Relaxed point defects in RuSeAs (P21/c)

Each is one defect in a periodic cell, named by the atoms that it adds and removes. Nearby atoms may have rearranged, and its site needn't be the most stable one. Unless it was free, the lattice is the bulk crystal's, which may come from another functional.

One interstitial H atom (As24HRu24Se24, charge +1), loosely relaxed in r2SCAN:
73
Lattice="1.3391 0 11.4434 8.5206 -6.0995 -5.7117 8.5206 6.0995 -5.7117" pbc="T T T"
As 11.433 -0.852 -7.568
Ru 13.674 0.011 -7.365
Ru 10.709 -3.038 -6.898
Ru 10.722 3.063 -6.901
As 12.948 2.187 -6.696
Se 9.812 0.73 -6.465
Se 15.937 0.726 -6.455
Se 13.381 -0.753 -4.938
As 10.248 -2.208 -4.701
As 10.235 3.88 -4.709
Ru 12.47 -3.085 -4.502
Ru 12.469 3.016 -4.505
Ru 9.523 -0.032 -4.034
Ru 15.649 -0.041 -4.037
As 11.76 0.83 -3.834
Se 8.613 2.3 -3.603
Se 8.643 -3.818 -3.545
Se 6.051 -2.319 -2.081
Se 12.185 -2.318 -2.078
Se 6.061 3.78 -2.083
Se 12.183 3.782 -2.082
As 2.909 -0.851 -1.853
As 9.039 -0.851 -1.839
As 15.16 -0.864 -1.85
As 9.04 5.242 -1.846
Ru 5.145 0.014 -1.653
Ru 11.275 0.013 -1.641
Ru 17.401 0.001 -1.647
Ru 8.325 -3.038 -1.167
Ru 8.328 3.059 -1.179
As 10.567 -3.905 -0.976
As 4.43 2.197 -0.98
As 10.561 2.193 -0.975
Se 1.284 0.73 -0.755
Se 7.414 0.731 -0.746
Se 13.541 0.723 -0.741
Se 4.86 -0.752 0.774
Se 10.992 -0.751 0.783
Se 17.123 -0.762 0.778
As 7.843 -2.212 1.016
As 13.969 -2.217 1.017
As 7.842 3.875 1.011
Ru 10.077 -3.086 1.209
Ru 10.081 3.014 1.217
Ru 0.996 -0.037 1.672
Ru 7.127 -0.033 1.681
Ru 13.266 -0.03 1.682
As 9.37 -5.281 1.863
As 3.239 0.828 1.875
As 9.365 0.83 1.883
As 15.514 0.809 1.885
Se 6.208 -3.805 2.098
Se 12.341 -3.801 2.118
Se 6.215 2.295 2.113
Se 12.354 2.296 2.121
Se 9.797 -2.31 3.605
Se 9.796 3.774 3.637
As 6.639 -0.841 3.871
Ru 2.756 0.01 4.066
Ru 8.88 0.01 4.078
Ru 5.93 -3.035 4.541
Ru 5.931 3.059 4.537
As 8.105 -3.946 4.608
As 8.167 2.198 4.741
Se 5.019 0.733 4.972
H 8.974 -3.074 5.906
Se 2.47 -0.758 6.488
Se 8.592 -0.703 6.518
As 5.444 -2.206 6.723
Ru 7.754 -3.07 6.94
Ru 7.682 3.019 6.935
Ru 4.736 -0.034 7.396
As 6.956 0.853 7.613

One interstitial H atom (As24HRu24Se24, charge -1), loosely relaxed in r2SCAN:
73
Lattice="1.3391 0 11.4434 8.5206 -6.0995 -5.7117 8.5206 6.0995 -5.7117" pbc="T T T"
As 11.395 -0.855 -7.581
Ru 13.609 0.024 -7.412
Ru 10.705 -3.042 -6.909
Ru 10.696 3.071 -6.908
As 12.925 2.207 -6.717
Se 9.785 0.738 -6.475
Se 15.814 0.757 -6.525
Se 13.319 -0.743 -4.98
As 10.216 -2.215 -4.719
As 10.219 3.89 -4.714
Ru 12.446 -3.082 -4.513
Ru 12.449 3.022 -4.517
Ru 15.482 -0.057 -4.017
Ru 9.5 -0.03 -4.048
As 11.732 0.837 -3.852
Se 8.6 -3.802 -3.615
Se 8.599 2.309 -3.604
Se 6.046 -2.309 -2.102
Se 12.176 -2.313 -2.086
Se 6.039 3.796 -2.099
Se 12.176 3.787 -2.092
As 15.148 -0.855 -1.852
As 2.912 -0.844 -1.852
As 9.03 -0.849 -1.854
As 9.026 5.283 -1.819
Ru 11.259 0.026 -1.656
Ru 5.161 0.025 -1.646
Ru 17.386 -0.005 -1.644
Ru 8.307 -3.034 -1.2
Ru 8.313 3.086 -1.178
As 10.553 -3.901 -0.972
As 4.421 2.201 -0.992
As 10.545 2.208 -0.983
Se 1.287 0.73 -0.773
Se 7.411 0.742 -0.75
Se 13.523 0.728 -0.742
H 9.114 -5.814 0.353
Se 4.848 -0.75 0.768
Se 10.966 -0.748 0.769
Se 17.112 -0.743 0.765
As 7.825 -2.228 1.001
As 13.955 -2.217 1.01
As 7.8 3.89 1.014
Ru 10.063 -3.072 1.213
Ru 10.068 3.025 1.21
Ru 0.989 -0.031 1.672
Ru 7.109 -0.043 1.675
Ru 13.226 -0.032 1.668
As 9.319 -5.291 1.764
As 3.224 0.833 1.88
As 9.342 0.836 1.87
As 15.479 0.831 1.864
Se 6.172 -3.818 2.11
Se 12.337 -3.807 2.111
Se 6.196 2.287 2.108
Se 12.327 2.291 2.116
Se 9.776 -2.331 3.628
Se 9.774 3.786 3.628
As 6.635 -0.861 3.863
Ru 2.767 0.011 4.074
Ru 8.866 0.013 4.064
Ru 5.915 -3.041 4.531
Ru 5.919 3.055 4.537
As 8.15 -3.922 4.724
As 8.154 2.196 4.733
Se 5.032 0.722 4.98
Se 2.598 -0.791 6.525
Se 8.588 -0.754 6.487
As 5.454 -2.228 6.727
Ru 7.68 -3.088 6.917
Ru 7.679 3.025 6.925
Ru 4.79 -0.052 7.405
As 6.993 0.838 7.605
